Relaxed surfaces of Pr2Os2I (P63/mmc)

Miller indices refer to the conventional cell with roughly a = 4.3 Å, c = 17.4 Å. A slab's termination, or an adsorbate's site, needn't be the most stable one. Unless it was free, the lattice is the bulk crystal's, which may come from another functional.

A (0001) slab (2 I, 4 Os and 4 Pr atoms), relaxed in r2SCAN+rVV10 with the first 4 atoms held:
10
Lattice="4.2473 0 0 -2.1237 3.6783 0 0 0 30.8709" pbc="T T F"
Os 2.124 1.226 12.034
Os 0 2.452 12.427
Pr 0 0 14.19
I 2.124 1.226 16.681
I 0 2.452 7.931
Pr 0 0 10.105
Pr 0 0 19.175
Os 0 2.452 20.944
Os 2.124 1.226 21.338
Pr 0 0 23.038

A (0001) slab (4 I, 8 Os and 8 Pr atoms), relaxed in r2SCAN+rVV10 with the first 14 atoms held:
20
Lattice="4.2473 0 0 0 7.3566 0 0 0 33.3613" pbc="T T F"
Os 2.124 1.226 12.034
Os 0 4.904 12.034
Os 0 2.452 12.427
Os 2.124 6.13 12.427
Pr 0 0 14.19
Pr 2.124 3.678 14.19
I 2.124 1.226 16.681
I 0 4.904 16.681
Pr 0 0 19.171
Pr 2.124 3.678 19.171
Os 0 2.452 20.934
Os 2.124 6.13 20.934
Os 2.124 1.226 21.328
Os 0 4.904 21.328
I 2.124 6.107 7.931
Pr 0 7.291 10.232
Pr 2.124 3.748 10.282
Pr 0 0.07 23.079
Pr 2.124 3.613 23.13
I 0 2.429 25.431
